Relaxed point defects in CuHg2GaTe4 (I-42m)

Each is one defect in a periodic cell, named by the atoms that it adds and removes. Nearby atoms may have rearranged, and its site needn't be the most stable one. Unless it was free, the lattice is the bulk crystal's, which may come from another functional.

Cu in place of one Ga atom (Cu7Ga5Hg12Te24, charge -2), relaxed in r2SCAN:
48
Lattice="3.127 -9.3809 -6.3821 3.127 9.3809 -6.3821 9.3809 -3.127 6.3821" pbc="T T T"
Cu 6.249 0.004 -12.738
Hg 6.385 -3.071 -9.537
Hg 9.305 -0.11 -9.529
Hg 6.137 3.067 -9.51
Te 4.679 -4.656 -7.814
Te 7.815 -1.568 -7.72
Te 4.698 1.542 -7.715
Ga 6.248 -6.264 -6.375
Cu 3.129 -3.118 -6.366
Cu 9.368 -3.143 -6.422
Cu 6.26 -0.008 -6.388
Ga 12.474 -0.005 -6.372
Cu 9.387 3.112 -6.351
Ga 6.259 6.223 -6.374
Te 4.695 -1.562 -5.05
Te 10.887 -1.606 -4.959
Te 7.811 1.547 -5.046
Te 4.66 -7.84 -4.925
Te 7.824 -4.652 -4.949
Te 14.098 -4.664 -4.915
Te 4.67 4.637 -4.948
Hg 9.366 -6.231 -3.188
Hg 6.119 -3.07 -3.226
Hg 12.563 -2.999 -3.152
Hg 3.194 -0.122 -3.24
Hg 9.32 0.101 -3.25
Hg 6.353 3.037 -3.244
Hg 12.515 3.116 -3.184
Hg 9.366 6.253 -3.191
Te 7.801 -1.553 -1.462
Te 10.965 -10.967 -1.42
Te 7.778 -7.803 -1.447
Te 4.716 -4.741 -1.422
Te 10.979 -4.705 -1.435
Te 1.54 -1.54 -1.406
Te 4.702 1.534 -1.447
Te 10.966 1.532 -1.419
Te 7.794 4.692 -1.424
Ga 9.394 -3.106 -0.005
Cu 6.27 0.001 -0.032
Cu 12.521 -0.013 -0.029
Ga 9.407 3.144 0.008
Te 10.966 -7.801 1.414
Te 7.804 -4.708 1.421
Te 4.723 -1.527 1.411
Te 10.992 -1.541 1.445
Te 7.792 1.542 1.419
Hg 9.4 0.005 3.195

Cu in place of one Ga atom (Cu7Ga5Hg12Te24, charge -1, atomic moments summing to 0.8 μB), relaxed in r2SCAN:
48
Lattice="3.127 -9.3809 -6.3821 3.127 9.3809 -6.3821 9.3809 -3.127 6.3821" pbc="T T T"
Cu 6.254 0.005 -12.745
Hg 6.354 -3.08 -9.529
Hg 9.326 -0.087 -9.547
Hg 6.157 3.086 -9.53
Te 4.674 -4.659 -7.813
Te 7.813 -1.551 -7.739
Te 4.713 1.535 -7.739
Ga 6.249 -6.265 -6.376
Cu 3.128 -3.12 -6.365
Cu 9.366 -3.139 -6.407
Cu 6.263 -0.004 -6.354
Ga 12.478 -0.003 -6.381
Cu 3.145 3.107 -6.401
Cu 9.39 3.117 -6.359
Ga 6.259 6.228 -6.381
Te 7.82 -4.651 -4.95
Te 4.687 -1.567 -5.048
Te 10.885 -1.602 -4.957
Te 7.823 1.561 -5.038
Te 4.658 -7.842 -4.927
Te 14.104 -4.664 -4.924
Te 4.668 4.633 -4.946
Hg 9.373 -6.234 -3.186
Hg 6.126 -3.069 -3.215
Hg 12.55 -3.027 -3.155
Hg 3.188 -0.112 -3.226
Hg 9.316 0.086 -3.234
Hg 6.337 3.043 -3.227
Te 7.795 -1.55 -1.46
Te 10.966 -10.973 -1.42
Te 7.775 -7.801 -1.445
Te 4.712 -4.743 -1.422
Te 10.977 -4.708 -1.436
Te 1.535 -1.546 -1.408
Te 4.704 1.529 -1.446
Te 10.976 1.529 -1.427
Te 7.795 4.702 -1.431
Ga 9.391 -3.109 -0.007
Cu 6.266 -0.002 -0.03
Ga 9.4 3.13 0.025
Te 10.966 -7.805 1.414
Te 7.802 -4.709 1.421
Te 4.719 -1.529 1.414
Te 10.996 -1.543 1.439
Te 7.783 1.532 1.421
Hg 9.397 -6.256 3.186
Hg 6.252 -3.12 3.181
Hg 9.395 0.006 3.2

Hg in place of one Te atom (Cu6Ga6Hg13Te23, charge +2), relaxed in r2SCAN:
48
Lattice="3.127 -9.3809 -6.3821 3.127 9.3809 -6.3821 9.3809 -3.127 6.3821" pbc="T T T"
Hg 6.296 -3.101 -9.699
Hg 9.616 -0.315 -9.222
Hg 5.979 3.375 -9.242
Te 4.684 -4.587 -7.844
Te 4.631 1.484 -7.796
Te 7.755 -1.676 -7.745
Ga 6.385 -6.094 -6.523
Cu 3.185 -3.091 -6.36
Cu 3.141 3.093 -6.403
Ga 6.237 6.273 -6.353
Cu 9.355 -3.172 -6.337
Ga 6.271 0.015 -6.313
Ga 12.51 -0.046 -6.315
Hg 4.565 -7.881 -5.499
Te 7.884 1.594 -4.951
Te 4.673 4.635 -4.986
Te 7.841 -4.694 -4.869
Te 14.047 -4.655 -4.939
Te 4.653 -1.559 -4.917
Te 10.864 -1.603 -4.931
Hg 9.485 -6.296 -3.192
Hg 12.39 -3.162 -3.187
Hg 6.261 -3.045 -3.198
Hg 3.155 0.108 -3.188
Hg 6.346 3.197 -3.238
Hg 9.331 6.247 -3.243
Hg 9.367 0.016 -3.144
Te 10.961 -10.949 -1.451
Te 1.579 -1.539 -1.481
Te 7.85 -7.764 -1.381
Te 4.772 -4.662 -1.389
Te 10.965 -4.744 -1.369
Te 7.783 -1.523 -1.396
Te 11.016 1.527 -1.439
Te 4.774 1.599 -1.444
Te 7.797 4.741 -1.407
Cu 12.259 5.983 -0.283
Cu 6.258 -6.254 0.001
Ga 9.378 -3.114 0.015
Cu 6.266 0.048 -0.01
Ga 9.401 3.107 -0.041
Te 11.054 -7.823 1.406
Te 7.774 -4.711 1.421
Te 10.972 -1.52 1.427
Te 4.679 -1.436 1.398
Te 7.826 1.527 1.402
Hg 9.352 -6.272 3.131
Hg 9.424 0.022 3.194

Hg in place of one Te atom (Cu6Ga6Hg13Te23, charge -2), relaxed in r2SCAN:
48
Lattice="3.127 -9.3809 -6.3821 3.127 9.3809 -6.3821 9.3809 -3.127 6.3821" pbc="T T T"
Hg 6.258 -3.056 -9.612
Hg 8.736 0.806 -9.313
Te 4.735 -4.601 -7.852
Te 7.853 -1.552 -7.813
Te 4.669 1.588 -7.781
Cu 3.186 -3.173 -6.368
Cu 9.462 -3.064 -6.446
Ga 6.213 -0.058 -6.359
Ga 6.19 -6.276 -6.174
Hg 4.397 -8.099 -5.607
Te 13.975 -4.7 -4.991
Te 7.959 -4.527 -4.959
Te 10.953 -1.542 -4.964
Te 7.858 1.593 -5.013
Te 4.653 4.72 -5.009
Te 4.646 -1.601 -4.888
Hg 6.247 3.142 -3.264
Hg 9.353 -6.195 -3.196
Hg 6.31 -3.151 -3.167
Hg 12.473 -3.102 -3.153
Hg 9.355 0.022 -3.182
Hg 3.61 -6.629 -3.084
Hg 3.152 0.1 -3.145
Te 10.883 -11.032 -1.582
Te 1.468 -1.584 -1.572
Te 4.756 1.626 -1.452
Te 10.975 1.584 -1.476
Te 7.8 4.753 -1.511
Te 10.984 -4.735 -1.353
Te 7.775 -1.506 -1.368
Te 7.915 -7.771 -1.343
Te 4.745 -4.618 -1.321
Cu 12.178 5.952 -0.307
Ga 9.518 -9.398 0.016
Cu 6.342 -6.192 0.035
Ga 9.379 -3.114 0.028
Ga 3.1 -2.993 0
Cu 6.134 0.002 0.007
Cu 12.484 0.036 -0.032
Ga 9.282 3.083 -0.024
Te 10.967 -1.489 1.431
Te 7.706 1.496 1.433
Te 11.301 -8.055 1.494
Te 7.799 -4.661 1.517
Te 4.36 -1.198 1.477
Hg 9.54 -6.428 2.995
Hg 5.999 -2.9 2.963
Hg 9.395 0.079 3.236

Hg in place of one Te atom (Cu6Ga6Hg13Te23, charge -4), loosely relaxed in r2SCAN:
48
Lattice="3.127 -9.3809 -6.3821 3.127 9.3809 -6.3821 9.3809 -3.127 6.3821" pbc="T T T"
Hg 6.903 1.904 -9.551
Hg 6.431 -2.864 -9.48
Te 4.761 -4.477 -7.863
Te 8 -1.22 -7.897
Te 4.579 1.6 -7.611
Cu 9.411 -2.876 -6.497
Cu 3.122 -3.167 -6.353
Ga 6.289 -6.253 -6.257
Ga 6.217 -0.049 -6.332
Hg 4.285 -8.003 -5.981
Te 7.997 -4.413 -5.004
Te 4.603 4.739 -4.961
Te 13.966 -4.718 -4.938
Te 4.667 -1.634 -4.867
Te 10.989 -1.563 -4.859
Te 7.859 1.586 -4.933
Hg 6.616 -7.741 -3.919
Hg 6.279 3.224 -3.262
Hg 9.196 -6.245 -3.143
Hg 6.203 -3.349 -3.123
Hg 3.122 0.03 -3.121
Hg 9.356 -0.014 -3.119
Hg 12.502 -3.124 -3.029
Te 1.43 -1.71 -1.603
Te 10.799 -11.008 -1.498
Te 4.798 1.603 -1.505
Te 4.638 -4.888 -1.416
Te 7.73 -1.577 -1.386
Te 10.955 1.603 -1.427
Te 7.79 4.798 -1.449
Te 10.896 -4.747 -1.316
Te 7.893 -7.868 -1.143
Cu 12.095 5.84 -0.379
Ga 3.122 -3.174 -0.115
Cu 6.129 -0.054 -0.018
Ga 9.227 3.053 0.04
Cu 6.34 -6.185 0.112
Ga 9.321 -3.126 0.082
Cu 12.375 0.042 0.096
Ga 9.565 -9.306 0.217
Te 4.251 -1.279 1.294
Te 10.878 -1.5 1.541
Te 7.627 1.454 1.495
Te 11.416 -8.077 1.576
Te 7.719 -4.59 1.605
Hg 9.481 -6.499 2.849
Hg 5.848 -2.713 3.019
Hg 9.356 0.118 3.376

Hg in place of one Te atom (Cu6Ga6Hg13Te23, charge -1, atomic moments summing to 0.6 μB), relaxed in r2SCAN:
48
Lattice="3.127 -9.3809 -6.3821 3.127 9.3809 -6.3821 9.3809 -3.127 6.3821" pbc="T T T"
Hg 6.32 -3.024 -9.611
Hg 6.628 2.747 -9.501
Hg 8.649 0.8 -9.315
Te 4.704 -4.561 -7.891
Te 7.866 -1.558 -7.781
Te 4.645 1.569 -7.757
Ga 6.255 -6.23 -6.447
Cu 9.419 -3.117 -6.393
Cu 3.141 -3.181 -6.35
Ga 6.208 -0.065 -6.348
Hg 4.512 -7.969 -5.664
Te 14.006 -4.675 -4.958
Te 7.867 -4.624 -4.971
Te 7.86 1.587 -5.015
Te 4.661 4.73 -5.005
Te 4.634 -1.62 -4.896
Te 10.922 -1.573 -4.944
Hg 6.295 3.182 -3.297
Hg 9.355 -6.232 -3.194
Hg 6.275 -3.161 -3.158
Hg 9.335 0.014 -3.187
Hg 3.158 0.092 -3.177
Hg 12.457 -3.105 -3.132
Te 10.923 -10.977 -1.514
Te 1.533 -1.553 -1.511
Te 4.812 1.602 -1.498
Te 10.973 1.56 -1.467
Te 7.798 4.759 -1.482
Te 7.873 -7.799 -1.372
Te 10.961 -4.752 -1.364
Te 4.719 -4.668 -1.351
Te 7.768 -1.526 -1.383
Cu 12.223 5.982 -0.278
Ga 9.461 -9.384 0.045
Cu 6.333 -6.204 0.011
Ga 9.374 -3.121 0.026
Ga 3.162 -3.007 0.034
Cu 6.158 -0.022 0.024
Cu 12.492 0.038 -0.01
Ga 9.331 3.113 -0.038
Te 10.963 -1.495 1.428
Te 7.74 1.531 1.398
Te 11.22 -8.005 1.53
Te 7.791 -4.675 1.504
Te 4.434 -1.232 1.524
Hg 6.067 -2.944 3.03
Hg 9.49 -6.365 3.074
Hg 9.387 0.08 3.196

Hg in place of one Te atom (Cu6Ga6Hg13Te23, charge -3, atomic moments summing to 0.6 μB), loosely relaxed in r2SCAN:
48
Lattice="3.127 -9.3809 -6.3821 3.127 9.3809 -6.3821 9.3809 -3.127 6.3821" pbc="T T T"
Hg 6.756 2.148 -9.529
Hg 6.404 -2.952 -9.424
Te 7.995 -1.265 -7.899
Te 4.789 -4.588 -7.787
Te 4.588 1.567 -7.636
Cu 9.391 -2.912 -6.479
Cu 3.157 -3.202 -6.325
Ga 6.238 -0.073 -6.343
Ga 6.377 -6.334 -6.236
Hg 4.174 -7.857 -5.926
Te 7.999 -4.473 -4.976
Te 7.854 1.586 -4.954
Te 4.619 4.752 -4.953
Te 13.986 -4.737 -4.905
Te 4.681 -1.639 -4.866
Te 10.973 -1.554 -4.904
Hg 6.393 -7.784 -3.893
Hg 6.268 3.197 -3.273
Hg 3.132 0.024 -3.152
Hg 9.351 -0.019 -3.154
Hg 9.267 -6.239 -3.124
Hg 6.23 -3.303 -3.108
Hg 12.474 -3.118 -3.083
Te 10.786 -10.979 -1.532
Te 1.456 -1.606 -1.521
Te 4.828 1.562 -1.501
Te 7.765 4.787 -1.452
Te 4.602 -4.817 -1.417
Te 7.764 -1.578 -1.384
Te 10.932 1.583 -1.424
Te 7.823 -7.857 -1.286
Te 10.961 -4.769 -1.322
Cu 12.054 5.886 -0.349
Cu 6.276 -6.206 0.019
Ga 3.136 -3.095 -0.038
Cu 6.182 -0.057 0.009
Ga 9.255 3.1 0.019
Ga 9.505 -9.286 0.141
Ga 9.361 -3.149 0.054
Cu 12.423 0.06 0.067
Te 4.379 -1.284 1.406
Te 7.731 -4.669 1.508
Te 10.925 -1.51 1.495
Te 7.697 1.486 1.477
Te 11.279 -8 1.597
Hg 9.45 -6.415 3.005
Hg 5.963 -2.917 2.987
Hg 9.401 0.086 3.316

Hg in place of one Ga atom (Cu6Ga5Hg13Te24, charge -1), relaxed in r2SCAN:
48
Lattice="3.127 -9.3809 -6.3821 3.127 9.3809 -6.3821 9.3809 -3.127 6.3821" pbc="T T T"
Hg 6.304 -3.133 -9.6
Hg 9.37 -0.051 -9.589
Hg 6.209 3.128 -9.576
Te 7.941 -1.705 -7.883
Te 4.554 1.678 -7.881
Te 4.666 -4.661 -7.822
Ga 6.242 -6.255 -6.379
Cu 9.399 -3.184 -6.401
Cu 15.622 -3.123 -6.36
Hg 6.26 0.005 -6.354
Ga 12.466 -0.014 -6.383
Ga 6.265 6.225 -6.369
Te 7.829 -4.659 -4.954
Te 10.863 -1.602 -4.979
Te 4.681 4.62 -4.958
Te 4.657 -7.843 -4.945
Te 14.093 -4.665 -4.931
Te 4.54 -1.714 -4.891
Te 7.974 1.704 -4.879
Hg 9.368 -6.242 -3.196
Hg 6.197 -3.134 -3.171
Hg 12.496 -3.082 -3.213
Hg 3.12 -0.058 -3.175
Hg 9.391 0.033 -3.184
Hg 6.294 3.107 -3.171
Hg 12.515 3.122 -3.185
Te 7.779 -7.8 -1.452
Te 7.808 -1.548 -1.451
Te 10.962 -10.972 -1.417
Te 4.718 -4.76 -1.406
Te 10.971 -4.71 -1.441
Te 1.521 -1.558 -1.381
Te 4.704 1.536 -1.432
Te 10.973 1.557 -1.402
Te 7.824 4.706 -1.411
Cu 12.454 -6.297 -0.024
Cu 6.331 -6.215 0.01
Ga 9.415 -3.096 -0.002
Cu 6.275 0.004 -0.033
Cu 12.485 0.029 -0.002
Ga 9.394 3.132 0.015
Te 10.929 -7.805 1.402
Te 7.835 -4.678 1.429
Te 4.746 -1.537 1.394
Te 10.997 -1.523 1.446
Te 7.785 1.537 1.42
Hg 6.248 -3.12 3.188
Hg 9.378 0.001 3.194

Ga in place of one Te atom (Cu6Ga7Hg12Te23, charge +3), relaxed in r2SCAN:
48
Lattice="3.127 -9.3809 -6.3821 3.127 9.3809 -6.3821 9.3809 -3.127 6.3821" pbc="T T T"
Hg 6.321 -3.062 -9.709
Hg 9.697 -0.406 -9.085
Hg 5.907 3.456 -9.101
Te 4.661 -4.567 -7.866
Te 7.742 -1.7 -7.699
Te 4.6 1.48 -7.748
Ga 6.5 -5.967 -6.661
Ga 4.453 -7.879 -6.492
Cu 3.172 -3.08 -6.352
Cu 3.138 3.115 -6.377
Cu 9.4 3.117 -6.359
Cu 9.349 -3.171 -6.286
Ga 6.269 0.02 -6.294
Ga 6.264 6.282 -6.285
Ga 12.522 -0.02 -6.241
Te 4.676 4.638 -4.957
Te 14.029 -4.653 -4.927
Te 4.659 -1.573 -4.909
Te 10.869 -1.601 -4.908
Te 7.898 1.583 -4.94
Te 7.837 -4.694 -4.831
Hg 12.443 3.06 -3.257
Hg 9.275 6.151 -3.269
Hg 9.464 -6.306 -3.159
Hg 12.397 -3.142 -3.164
Hg 6.245 -3.043 -3.157
Hg 3.161 0.086 -3.217
Hg 6.391 3.201 -3.245
Hg 9.37 0.009 -3.127
Te 1.599 -1.561 -1.477
Te 4.802 1.589 -1.453
Te 10.926 -10.958 -1.444
Te 10.957 -4.735 -1.366
Te 7.787 -1.518 -1.38
Te 11.009 1.526 -1.413
Te 7.781 4.739 -1.366
Te 7.875 -7.784 -1.335
Te 4.777 -4.642 -1.331
Cu 12.239 5.94 -0.305
Ga 9.384 -3.106 0.024
Cu 6.281 0.049 0.02
Ga 9.401 3.105 -0.02
Te 7.796 -4.718 1.423
Te 10.975 -1.509 1.441
Te 4.7 -1.42 1.449
Te 7.819 1.543 1.429
Te 11.086 -7.819 1.452
Hg 9.398 0.006 3.174

Ga in place of one Te atom (Cu6Ga7Hg12Te23, charge -3), relaxed in r2SCAN:
48
Lattice="3.127 -9.3809 -6.3821 3.127 9.3809 -6.3821 9.3809 -3.127 6.3821" pbc="T T T"
Hg 6.321 -3.037 -9.481
Te 4.725 -4.618 -7.796
Te 7.926 -1.492 -7.773
Te 4.761 1.66 -7.738
Cu 9.397 -3.105 -6.378
Ga 6.238 -0.043 -6.348
Cu 3.133 3.13 -6.349
Ga 6.054 -6.447 -6.129
Ga 4.409 -8.107 -5.278
Te 7.848 -4.662 -4.983
Te 10.973 -1.579 -4.955
Te 14.068 -4.683 -4.94
Te 4.662 -1.632 -4.907
Te 7.86 1.584 -4.934
Te 4.667 4.713 -4.938
Hg 3.571 -6.541 -3.483
Hg 5.966 -8.883 -3.446
Hg 9.429 0.004 -3.182
Hg 6.24 3.125 -3.18
Hg 9.27 -6.227 -3.134
Hg 6.256 -3.258 -3.133
Hg 12.61 -3.006 -3.112
Hg 3.194 0.038 -3.146
Te 10.95 -10.988 -1.461
Te 1.528 -1.57 -1.468
Te 7.769 -7.857 -1.408
Te 4.654 -4.786 -1.406
Te 10.989 -4.679 -1.448
Te 7.814 -1.556 -1.438
Te 4.751 1.568 -1.403
Te 10.982 1.568 -1.4
Te 7.815 4.733 -1.427
Cu 12.387 6.123 -0.111
Ga 9.434 -9.32 0.007
Cu 6.279 -6.253 -0.001
Cu 12.504 -6.243 -0.035
Ga 3.183 -3.109 -0.004
Ga 9.399 -3.125 0.011
Cu 6.248 -0.04 -0.033
Ga 9.331 3.105 0.057
Te 11.021 -7.798 1.421
Te 7.782 -4.704 1.418
Te 4.663 -1.486 1.418
Te 10.962 -1.525 1.468
Te 7.724 1.508 1.458
Hg 9.437 -6.285 3.118
Hg 6.201 -3.033 3.11
Hg 9.408 0.088 3.259

Ga in place of one Cu atom (Cu5Ga7Hg12Te24, charge +2), relaxed in r2SCAN:
48
Lattice="3.127 -9.3809 -6.3821 3.127 9.3809 -6.3821 9.3809 -3.127 6.3821" pbc="T T T"
Hg 6.372 -3.164 -9.532
Hg 9.436 -0.108 -9.502
Hg 6.149 3.2 -9.507
Te 4.654 -4.632 -7.818
Te 7.839 -1.592 -7.757
Te 4.665 1.585 -7.782
Ga 6.273 -6.227 -6.454
Ga 3.129 -9.369 -6.374
Cu 3.13 -3.099 -6.39
Cu 9.366 -3.145 -6.365
Cu 3.133 3.125 -6.385
Ga 6.246 0.005 -6.343
Ga 12.482 0.022 -6.317
Ga 6.284 6.235 -6.315
Te 7.82 -4.678 -4.953
Te 10.892 -1.602 -4.958
Te 7.858 1.601 -4.965
Te 4.661 4.643 -4.955
Te 4.701 -7.802 -4.884
Te 14.064 -4.689 -4.89
Te 4.651 -1.599 -4.943
Hg 12.378 3.068 -3.255
Hg 9.376 -6.242 -3.202
Hg 6.253 -3.12 -3.19
Hg 9.345 -0.003 -3.201
Hg 3.175 0.085 -3.24
Hg 6.264 3.095 -3.202
Hg 9.328 6.136 -3.239
Hg 12.436 -3.027 -3.13
Te 10.941 -10.936 -1.499
Te 1.553 -1.577 -1.489
Te 7.807 -7.8 -1.434
Te 4.714 -4.707 -1.425
Te 10.969 -4.728 -1.439
Te 7.784 -1.542 -1.435
Te 4.732 1.524 -1.419
Te 10.97 1.504 -1.432
Te 7.761 4.712 -1.423
Ga 9.368 3.108 -0.071
Cu 6.253 -6.264 -0.03
Ga 9.386 -3.12 -0.033
Cu 6.283 0.005 -0.007
Te 10.983 -7.759 1.417
Te 7.781 -4.719 1.371
Te 4.749 -1.519 1.431
Te 10.975 -1.535 1.398
Te 7.793 1.556 1.415
Hg 9.477 0.071 3.117

Ga in place of one Hg atom (Cu6Ga7Hg11Te24, charge +1), relaxed in r2SCAN:
48
Lattice="3.127 -9.3809 -6.3821 3.127 9.3809 -6.3821 9.3809 -3.127 6.3821" pbc="T T T"
Hg 6.242 -3.128 -9.58
Hg 9.419 -0.043 -9.529
Te 4.743 1.65 -7.935
Te 4.653 -4.667 -7.805
Te 7.845 -1.614 -7.806
Ga 6.241 -6.212 -6.36
Cu 9.392 -3.136 -6.385
Ga 6.301 0.026 -6.398
Ga 12.54 -0.048 -6.365
Cu 3.166 3.13 -6.449
Ga 6.2 6.242 -6.394
Cu 3.132 -9.332 -6.329
Cu 3.137 -3.163 -6.331
Te 14.099 -4.671 -4.959
Te 4.659 -1.542 -4.986
Te 4.645 4.641 -4.959
Te 7.87 -4.665 -4.943
Te 10.904 -1.599 -4.948
Te 7.842 1.616 -4.947
Te 4.609 -7.772 -4.824
Ga 3.133 -6.255 -3.191
Hg 9.42 -6.25 -3.185
Hg 12.488 -3.159 -3.213
Hg 6.265 -3.099 -3.248
Hg 3.119 0.031 -3.198
Hg 9.356 -0.005 -3.189
Hg 6.23 3.124 -3.161
Hg 12.464 3.166 -3.155
Hg 9.38 6.238 -3.204
Te 4.644 -4.776 -1.548
Te 10.995 -10.983 -1.44
Te 7.844 -7.805 -1.409
Te 11.003 -4.736 -1.391
Te 7.767 -1.559 -1.43
Te 1.523 -1.491 -1.412
Te 4.678 1.538 -1.386
Te 10.954 1.527 -1.436
Te 7.793 4.711 -1.429
Cu 6.225 -6.268 -0.06
Ga 9.387 -3.13 -0.006
Cu 6.249 -0.003 -0.003
Ga 9.373 3.119 0.002
Te 7.773 -4.742 1.381
Te 4.706 -1.556 1.398
Te 11.001 -1.525 1.38
Te 7.783 1.522 1.421
Te 11.042 -7.858 1.559
Hg 9.4 -0.001 3.164

Hg in place of one Cu atom (Cu15Ga16Hg33Te64, charge +1), relaxed in r2SCAN:
128
Lattice="12.5079 12.5079 0 -12.5079 12.5079 0 0 12.5079 12.7642" pbc="T T T"
Hg 0.002 0.015 0.005
Ga -3.164 3.199 0.025
Cu -6.25 6.287 0.009
Cu 0 6.317 0.002
Ga -9.326 9.36 0.014
Ga -3.128 9.416 0.002
Ga 3.125 9.417 0.001
Cu -6.236 12.547 0.005
Cu -0.002 12.546 0.001
Ga 3.125 15.666 0.004
Cu -0.004 18.777 0
Te -1.518 4.759 1.417
Te -4.688 7.801 1.429
Te 1.564 7.807 1.433
Te -7.734 10.97 1.412
Te -1.501 10.984 1.418
Te 4.747 10.986 1.424
Te -4.683 14.053 1.431
Te 1.565 14.05 1.428
Te 7.791 14.067 1.42
Te -7.743 17.249 1.427
Te -1.502 17.23 1.424
Te 4.753 17.236 1.42
Te -4.715 20.274 1.445
Te 1.582 20.279 1.413
Te -10.813 14.178 1.576
Te -1.649 23.344 1.581
Hg -0.022 9.329 3.192
Hg -3.117 12.443 3.188
Hg 3.129 12.459 3.193
Hg 9.296 12.54 3.246
Hg -6.251 15.577 3.19
Hg -0.001 15.574 3.194
Hg 6.227 15.597 3.21
Hg 12.419 15.661 3.235
Hg -9.381 18.712 3.185
Hg -3.114 18.69 3.196
Hg 3.147 18.69 3.204
Hg 9.373 18.729 3.211
Hg -6.279 21.837 3.191
Hg 6.262 21.825 3.208
Hg 0.08 21.738 3.255
Hg 3.223 24.884 3.252
Te -1.622 7.861 4.97
Te -4.694 10.936 4.958
Te 1.558 10.925 4.952
Te -7.869 14.12 4.971
Te -1.629 14.11 4.959
Te 4.627 14.103 4.968
Te -10.942 17.19 4.961
Te -4.696 17.178 4.96
Te 1.554 17.181 4.957
Te 7.814 17.181 4.96
Te -7.884 20.359 4.964
Te -1.635 20.351 4.978
Te 4.624 20.367 4.964
Te -4.709 23.418 4.968
Te 1.559 23.434 4.971
Te -1.63 26.622 4.982
Ga 0.002 6.289 6.384
Cu -3.138 9.419 6.376
Cu 3.124 9.419 6.374
Ga -0.003 12.542 6.365
Ga 6.251 12.536 6.387
Ga -6.252 12.55 6.385
Cu -9.387 15.669 6.388
Cu -3.122 15.673 6.377
Cu 3.13 15.68 6.373
Cu 9.374 15.681 6.396
Ga -6.259 18.794 6.383
Ga -0.001 18.796 6.389
Ga 6.249 18.797 6.38
Cu -3.128 21.924 6.393
Cu 3.134 21.928 6.39
Ga -0.003 25.049 6.402
Te -1.565 10.927 7.795
Te -4.634 14.122 7.797
Te 1.625 14.115 7.786
Te -7.816 17.176 7.807
Te -1.566 17.19 7.808
Te 4.69 17.181 7.807
Te -10.872 20.352 7.794
Te -4.63 20.36 7.802
Te 1.623 20.369 7.801
Te 7.876 20.367 7.797
Te -7.806 23.421 7.804
Te -1.564 23.432 7.815
Te 4.693 23.442 7.807
Te -4.629 26.612 7.803
Te 1.624 26.618 7.806
Te -1.559 29.69 7.811
Hg 3.197 12.538 9.525
Hg 0.084 15.66 9.535
Hg 12.417 21.738 9.508
Hg 9.285 24.884 9.521
Hg -3.131 18.716 9.58
Hg 3.134 18.729 9.561
Hg -6.233 21.838 9.576
Hg 0.018 21.84 9.575
Hg 6.241 21.822 9.557
Hg -3.133 24.966 9.577
Hg 3.113 24.951 9.573
Hg -6.233 28.103 9.557
Hg -0.004 28.082 9.57
Hg 6.251 28.085 9.576
Hg -3.159 31.198 9.557
Hg 3.11 31.193 9.574
Te -1.694 14.175 11.196
Te -10.866 23.339 11.188
Te -4.764 17.248 11.341
Te -7.794 20.273 11.324
Te -1.566 20.316 11.334
Te 4.687 20.31 11.341
Te -4.749 23.492 11.344
Te 1.5 23.493 11.349
Te -7.799 26.574 11.345
Te -1.568 26.56 11.339
Te 4.679 26.56 11.333
Te -4.757 29.744 11.346
Te 1.497 29.734 11.343
Te -1.588 32.784 11.35
Te 1.515 17.265 11.352
Te 7.733 23.473 11.354
Ga 3.164 15.709 12.742
Cu 6.249 18.796 12.761
Ga 9.326 21.867 12.754
Cu 6.233 25.051 12.758
Ga -3.128 28.176 12.762
